Relaxed point defects in Rb3NaRu2O8 (P-3m1)

Each is one defect in a periodic cell, named by the atoms that it adds and removes. Nearby atoms may have rearranged, and its site needn't be the most stable one. Unless it was free, the lattice is the bulk crystal's, which may come from another functional.

One O vacancy (Na6O47Rb18Ru12), relaxed in r2SCANh:
83
Lattice="-6.0551 -0.0024 7.9003 -6.0551 10.4716 7.8971 -12.1101 0.0024 -7.9003" pbc="T T T"
O -13.723 0.966 -5.355
O -10.514 0.989 -5.276
Na -6.053 0.009 -3.934
Rb -15.19 1.787 -2.669
Rb -9.039 1.777 -2.693
O -13.61 4.182 -2.462
Ru -12.111 3.674 -1.671
O -12.118 2.816 -0.148
Rb -6.076 0.07 0.01
O -15.39 1.514 0.047
O -8.892 1.523 0.01
O -2.944 1.6 0.03
Rb -15.204 5.337 -0.04
O -18.142 6.893 -0.027
O -15.15 8.636 -0.004
Ru -9.051 1.711 1.727
Ru -18.174 6.963 1.705
Ru -12.113 7.007 1.722
Ru -15.196 1.713 1.758
Ru -3.007 1.735 1.76
O -15.132 3.396 2.298
O -9.074 3.39 2.285
O -10.69 6.152 2.335
O -13.77 0.899 2.424
O -10.468 0.902 2.419
O -3.044 3.399 2.356
O -19.587 6.171 2.417
O -16.768 6.175 2.44
O -13.526 6.157 2.37
O -7.457 6.177 2.418
O -18.17 8.615 2.351
O -4.431 0.936 2.45
O -7.667 0.958 2.546
O -12.108 8.593 2.521
Rb -12.11 3.461 2.564
Rb -6.052 3.497 2.705
Rb -15.142 8.71 2.731
Rb -18.173 3.526 2.764
Na -15.135 5.215 3.933
Na -9.086 5.233 3.891
Na -18.177 10.337 3.875
Na -6.051 0.009 3.975
Na -3.032 5.225 3.954
Rb -6.056 6.999 5.149
Rb -9.074 1.731 5.181
Rb -18.165 6.967 5.179
Rb -12.117 7.008 5.156
O -12.096 1.886 5.405
O -16.666 4.17 5.436
O -10.665 4.321 5.414
O -9.094 7.123 5.396
O -21.151 7.159 5.402
O -15.175 7.158 5.399
O -6.061 1.887 5.479
O -13.496 4.343 5.469
O -7.5 4.316 5.457
O -4.676 4.343 5.497
O -19.763 9.623 5.521
O -16.583 9.607 5.518
O -13.735 9.566 5.512
O -10.498 9.564 5.542
Ru -12.073 3.51 6.114
Ru -6.092 3.517 6.175
Ru -9.08 8.714 6.179
Ru -21.175 8.76 6.167
Ru -15.166 8.758 6.17
O -12.023 3.465 7.85
Rb -15.064 5.329 7.844
Rb -6.058 0.065 7.906
O -6.122 3.503 7.91
Rb -9.095 5.279 7.877
O -12.112 6.939 7.879
O -18.197 7.153 7.896
O -15.154 8.62 7.898
O -9.056 8.577 7.908
Rb -18.168 10.406 7.993
Ru -12.103 6.987 9.613
O -10.697 6.176 10.323
O -12.109 8.627 10.285
Rb -15.124 8.718 10.637
Rb -9.097 8.719 10.625
O -13.714 9.538 13.415
O -10.495 9.556 13.396
